Relaxed structures: Fd-3m LaRu2(100) on Fm-3m CaS(100)

1 cell of LaRu2(100) on 2 of CaS(100), with [01-1] along [001]; the film is strained by +5.0% and +5.0% in the plane and −8.8% along its normal. The learned potential PET-MAD placed the film on the substrate, for up to three pairs of terminations. DFT then relaxed up to 6 Å on each side of the interface, with the rest of the substrate held and the rest of the film rigid, and the same atoms of each slab alone.

The interface (14 Ca, 7 La, 14 Ru and 14 S atoms), relaxed in r2SCAN+rVV10:
49
Lattice="4.0193 4.0193 0 -4.0193 4.0193 0 0 0 44.8" pbc="T T F"
S -2.006 2.008 6.866
Ca -4.016 4.017 6.947
Ca 0.003 4.017 6.947
S -2.006 6.027 6.866
Ca -2.007 2.009 9.706
S -4.019 4.019 9.741
S 0 4.019 9.741
Ca -2.007 6.028 9.706
Ca 0 0 12.564
S -2.01 2.01 12.564
S 2.01 2.01 12.564
Ca 0 4.019 12.564
S 0 0 15.406
Ca -2.01 2.01 15.406
Ca 2.01 2.01 15.406
S 0 4.019 15.406
Ca 0 0 18.248
S -2.01 2.01 18.248
S 2.01 2.01 18.248
Ca 0 4.019 18.248
S -0.01 0.015 21.121
Ca -2.019 2.022 21.063
Ca 2.011 2.013 21.065
S 0 4.023 21.078
S -2.037 2.042 23.862
S 2.001 2.032 23.864
Ca 0.001 4.024 23.901
Ca -0.049 0.061 24.066
Ru -1.594 5.628 26.125
La -2.25 2.255 26.748
Ru 0.679 1.043 27.574
Ru 2.994 3.333 27.609
La -0.063 4.065 28.535
Ru 0.869 7.111 29.447
Ru 2.804 5.2 29.486
La 1.913 2.053 30.286
Ru -1.088 3.137 31.203
Ru 0.855 5.039 31.203
La 3.905 4.084 32.031
Ru 0.934 3.05 32.956
Ru -1.164 5.122 32.965
La 1.887 6.094 33.819
Ru 1.032 1.22 34.8
Ru 2.859 3.052 34.815
La -0.129 4.079 35.722
Ru -0.921 0.969 36.538
Ru -3.233 3.277 36.542
La 2.063 2.249 37.652
Ru 1.271 5.46 37.914

The strained slab of Fd-3m LaRu2(100) alone (7 La and 14 Ru atoms), relaxed in r2SCAN+rVV10:
21
Lattice="4.0193 4.0193 0 -4.0193 4.0193 0 0 0 25.6" pbc="T T F"
Ru -1.563 5.615 6.982
La -2.339 2.349 7.316
Ru 0.651 1.115 8.399
Ru 2.919 3.388 8.41
La -0.148 4.172 9.196
Ru 0.885 7.149 10.088
Ru 2.738 5.298 10.184
La 1.884 2.127 11.002
Ru -1.094 3.174 11.917
Ru 0.849 5.076 11.918
La 3.898 4.121 12.745
Ru 0.928 3.087 13.671
Ru -1.171 5.158 13.679
La 1.88 6.13 14.533
Ru 1.026 1.257 15.514
Ru 2.852 3.088 15.529
La -0.135 4.115 16.436
Ru -0.927 1.005 17.253
Ru -3.24 3.314 17.256
La 2.057 2.285 18.366
Ru 1.265 5.496 18.628

The interface (14 Ca, 7 La, 14 Ru and 14 S atoms), relaxed in r2SCAN+rVV10:
49
Lattice="4.0193 4.0193 0 -4.0193 4.0193 0 0 0 44.8" pbc="T T F"
S -2.006 2.008 7.078
S -2.006 6.027 7.078
Ca -4.016 4.017 7.159
Ca 0.003 4.017 7.159
Ca -2.007 2.009 9.918
Ca -2.007 6.028 9.918
S -4.019 4.019 9.952
S 0 4.019 9.952
Ca 0 0 12.775
S -2.01 2.01 12.775
S 2.01 2.01 12.775
Ca 0 4.019 12.775
S 0 0 15.617
Ca -2.01 2.01 15.617
Ca 2.01 2.01 15.617
S 0 4.019 15.617
Ca 0 0 18.459
S -2.01 2.01 18.459
S 2.01 2.01 18.459
Ca 0 4.019 18.459
S 0.016 0.015 21.257
Ca 2.025 2.025 21.297
S -0.011 4.008 21.344
Ca 2.001 6.02 21.278
Ca 0.035 0.035 24.045
S 1.971 5.99 24.066
S 2.064 2.064 24.16
Ca -0.07 3.949 24.265
Ru -1.559 6.476 26.464
Ru -3.564 4.471 26.913
La 1.727 5.745 26.99
Ru 0.571 2.835 27.965
Ru -1.175 4.588 27.965
La -0.343 7.694 29.152
Ru -1.353 2.664 29.897
Ru 0.722 4.749 29.862
La -2.341 5.697 30.732
Ru 2.726 4.654 31.684
Ru 0.627 6.725 31.692
La -0.333 3.678 32.508
Ru -3.294 4.74 33.414
Ru -1.384 6.637 33.413
La 1.679 5.686 34.201
Ru 0.689 2.658 35.34
Ru -1.341 4.692 35.344
La -0.327 7.699 35.943
Ru -1.466 2.532 36.772
Ru 0.816 4.825 36.77
La -2.336 5.688 37.723

The strained slab of Fd-3m LaRu2(100) alone (7 La and 14 Ru atoms), relaxed in r2SCAN+rVV10:
21
Lattice="4.0193 4.0193 0 -4.0193 4.0193 0 0 0 25.6" pbc="T T F"
Ru -3.56 4.185 7.318
La 1.608 5.781 7.324
Ru 2.385 2.511 7.445
Ru -1.373 4.516 8.656
Ru 0.427 2.929 8.779
La -0.356 7.661 9.737
Ru 0.79 4.703 10.502
Ru -1.44 2.491 10.558
La -2.28 5.665 11.45
Ru 2.781 4.703 12.403
Ru 0.682 6.774 12.412
La -0.278 3.727 13.227
Ru -3.239 4.789 14.133
Ru -1.329 6.687 14.132
La 1.734 5.736 14.92
Ru 0.744 2.708 16.059
Ru -1.286 4.742 16.063
La -0.272 7.748 16.662
Ru -1.412 2.582 17.491
Ru 0.871 4.875 17.489
La -2.281 5.737 18.442

The interface (14 Ca, 7 La, 14 Ru and 14 S atoms), relaxed in r2SCAN+rVV10:
49
Lattice="4.0193 4.0193 0 -4.0193 4.0193 0 0 0 44.8" pbc="T T F"
S -2.006 2.008 7.263
Ca -4.016 4.017 7.344
Ca 0.003 4.017 7.344
S -2.006 6.027 7.263
Ca -2.007 2.009 10.103
S -4.019 4.019 10.138
S 0 4.019 10.138
Ca -2.007 6.028 10.103
Ca 0 0 12.96
S -2.01 2.01 12.96
S 2.01 2.01 12.96
Ca 0 4.019 12.96
S 0 0 15.803
Ca -2.01 2.01 15.803
Ca 2.01 2.01 15.803
S 0 4.019 15.803
Ca 0 0 18.645
S -2.01 2.01 18.645
S 2.01 2.01 18.645
Ca 0 4.019 18.645
Ca -2.009 2.012 21.405
S 0 0.002 21.511
Ca 2.011 2.011 21.51
S 0.001 4.021 21.515
S -2.01 2.016 24.059
Ca 0.005 4.021 24.371
Ca -0.001 0.007 24.538
S 2.014 2.013 25.042
La -2.013 2.023 26.875
Ru 1.072 1.105 27.238
Ru 2.923 2.956 27.238
La -0.021 4.05 28.43
Ru -3.099 3.107 29.05
Ru -0.954 0.965 29.053
La 1.989 2.039 29.976
Ru -1.057 3.011 30.91
Ru 1.02 5.089 30.91
La -0.019 0.027 31.679
Ru 1.03 3.013 32.605
Ru -1.069 5.084 32.613
La -2.026 2.038 33.509
Ru 0.954 0.989 34.326
Ru 3.039 3.089 34.324
La -0.01 4.046 35.127
Ru -0.873 0.895 36.353
Ru -3.156 3.187 36.357
La 2.003 2.051 37.353
Ru -0.95 3.112 37.52
Ru 0.927 4.98 37.518

The strained slab of Fd-3m LaRu2(100) alone (7 La and 14 Ru atoms), relaxed in r2SCAN+rVV10:
21
Lattice="4.0193 4.0193 0 -4.0193 4.0193 0 0 0 25.6" pbc="T T F"
La -3.18 3.196 6.997
Ru 0.805 1.279 8.389
Ru 2.757 3.232 8.39
La -0.126 4.164 9.022
Ru -1.283 1.303 9.921
Ru -3.094 3.111 9.955
La 1.95 2.087 10.913
Ru -0.989 3.076 11.764
Ru 0.964 5.03 11.761
La -0.021 0.036 12.594
Ru 1.029 3.022 13.52
Ru -1.07 5.093 13.529
La -2.027 2.048 14.424
Ru 0.953 0.998 15.242
Ru 3.038 3.099 15.239
La -0.011 4.055 16.042
Ru -0.874 0.904 17.268
Ru -3.157 3.196 17.272
La 2.002 2.06 18.268
Ru -0.951 3.121 18.436
Ru 0.926 4.989 18.433
